Relaxed crystal structures

Ca3Ti4N7 (C2/m), relaxed in r2SCAN:
{"group": "C2/m", "cell": {"a": 11.202, "b": 3.072, "c": 9.878, "beta": 102.18}, "sites": [["Ca", "2a", 0, 0, 0], ["Ca", "4i", 0.3985, 0, 0.7062], ["Ti", "4i", 0.1162, 0, 0.6129], ["Ti", "4i", 0.2909, 0, 0.1308], ["N", "4i", 0.0715, 0, 0.786], ["N", "4i", 0.2645, 0, 0.3374], ["N", "4i", 0.331, 0, 0.9333], ["N", "2d", 0.5, 0, 0.5]]}

Mg3Ti4N7 (C2/m), relaxed in r2SCAN:
{"group": "C2/m", "cell": {"a": 10.067, "b": 3.002, "c": 9, "beta": 95.8}, "sites": [["Mg", "2a", 0, 0, 0], ["Mg", "4i", 0.4285, 0, 0.7183], ["Ti", "4i", 0.1406, 0, 0.5703], ["Ti", "4i", 0.2869, 0, 0.1421], ["N", "4i", 0.081, 0, 0.7832], ["N", "4i", 0.2204, 0, 0.3609], ["N", "4i", 0.3483, 0, 0.9307], ["N", "2d", 0.5, 0, 0.5]]}

Zn3Ti4N7 (R3), relaxed in r2SCAN:
{"group": "R3", "cell": {"a": 8.566, "c": 7.935}, "sites": [["Ti", "3a", 0, 0, 0], ["Ti", "9b", 0.4242, 0.1391, -0.0009], ["Zn", "9b", 0.5739, 0.8574, 0.0007], ["N", "3a", 0, 0, 0.7463], ["N", "9b", 0.4199, 0.1368, 0.7569], ["N", "9b", 0.5683, 0.8441, 0.7442]]}
